Relaxed point defects in Sc3HfC2 (P3m1)

Each is one defect in a periodic cell, named by the atoms that it adds and removes. Nearby atoms may have rearranged, and its site needn't be the most stable one. Unless it was free, the lattice is the bulk crystal's, which may come from another functional.

O in place of one C atom (C35Hf18OSc54, net moment 16.1 μB), relaxed in r2SCAN:
108
Lattice="-9.9245 0 0 4.9623 -8.5949 0 -14.8868 8.5949 21.7861" pbc="T T T"
C -4.961 -6.684 1.156
C -1.653 -6.684 1.156
C 1.656 -6.684 1.156
C -6.615 -3.819 1.156
C -3.307 -3.819 1.156
C 0.001 -3.819 1.156
C -8.269 -0.954 1.155
C -4.961 -0.954 1.156
C -1.653 -0.954 1.155
Hf -8.269 -4.774 2.552
Hf -4.961 -4.774 2.551
Hf -1.652 -4.774 2.552
Hf -9.923 -1.909 2.552
Hf -6.615 -1.909 2.551
Hf -3.306 -1.909 2.552
Hf -11.577 0.956 2.552
Hf -8.269 0.956 2.552
Hf -4.961 0.956 2.552
C -6.615 -5.729 3.868
C -3.306 -5.729 3.868
C 0.002 -5.729 3.868
C -8.269 -2.864 3.868
C -4.96 -2.864 3.867
C -1.652 -2.864 3.868
C -9.923 0.001 3.868
C -6.615 0.001 3.868
C -3.306 0.001 3.868
Hf -9.923 -3.819 5.19
Hf -6.615 -3.819 5.188
Hf -3.306 -3.819 5.189
Hf -11.576 -0.954 5.191
Hf -8.269 -0.954 5.19
Hf -4.96 -0.953 5.188
Hf -13.231 1.911 5.19
Hf -9.923 1.911 5.19
Hf -6.614 1.911 5.189
C -8.269 -4.774 6.581
C -4.96 -4.774 6.579
C -1.652 -4.774 6.581
C -9.922 -1.908 6.582
C -6.615 -1.908 6.579
C -3.306 -1.908 6.579
C -11.576 0.956 6.582
C -8.269 0.956 6.582
C -4.961 0.957 6.581
Sc -11.575 -2.865 7.75
Sc -8.27 -2.864 7.75
Sc -4.96 -2.863 7.742
Sc -13.231 0.003 7.75
Sc -6.615 0.003 7.749
Sc -11.578 2.866 7.75
Sc -8.267 2.865 7.749
Sc -9.922 0.002 7.758
Sc -14.885 2.866 7.752
Sc -13.225 -1.906 10.836
Sc -9.922 -1.928 10.836
Sc -6.617 -1.906 10.836
Sc -14.884 0.966 10.847
Sc -11.593 0.965 10.835
Sc -8.251 0.966 10.837
Sc -16.529 3.817 10.847
Sc -13.237 3.817 10.846
Sc -9.92 3.818 10.835
C -4.959 -2.863 12.079
C -11.557 -2.832 12.091
C -8.286 -2.831 12.091
C -13.193 0.001 12.09
O -9.921 0.001 12.088
C -6.651 0.002 12.091
C -11.556 2.834 12.09
C -8.285 2.834 12.092
C -14.883 2.866 12.096
Sc -14.884 -0.961 13.312
Sc -11.587 -0.96 13.32
Sc -8.257 -0.961 13.319
Sc -16.538 1.911 13.326
Sc -13.228 1.911 13.325
Sc -9.922 1.924 13.319
Sc -18.198 4.78 13.312
Sc -14.883 4.778 13.326
Sc -11.569 4.78 13.311
Sc -16.539 0 16.219
Sc -13.228 0 16.218
Sc -9.921 0.002 16.22
Sc -18.194 2.867 16.218
Sc -14.884 2.866 16.234
Sc -11.574 2.867 16.219
Sc -19.846 5.731 16.221
Sc -16.539 5.734 16.218
Sc -13.229 5.733 16.219
Sc -14.884 -0.952 18.841
Sc -11.577 -0.954 18.843
Sc -8.266 -0.954 18.842
Sc -16.54 1.911 18.843
Sc -13.229 1.911 18.843
Sc -9.922 1.913 18.842
Sc -18.191 4.776 18.841
Sc -14.884 4.778 18.843
Sc -11.578 4.776 18.841
Sc -16.539 0.001 21.779
Sc -13.232 0.001 21.779
Sc -9.923 0.001 21.778
Sc -18.193 2.866 21.779
Sc -14.885 2.866 21.779
Sc -11.577 2.866 21.779
Sc -19.847 5.731 21.778
Sc -16.54 5.73 21.779
Sc -13.231 5.731 21.779
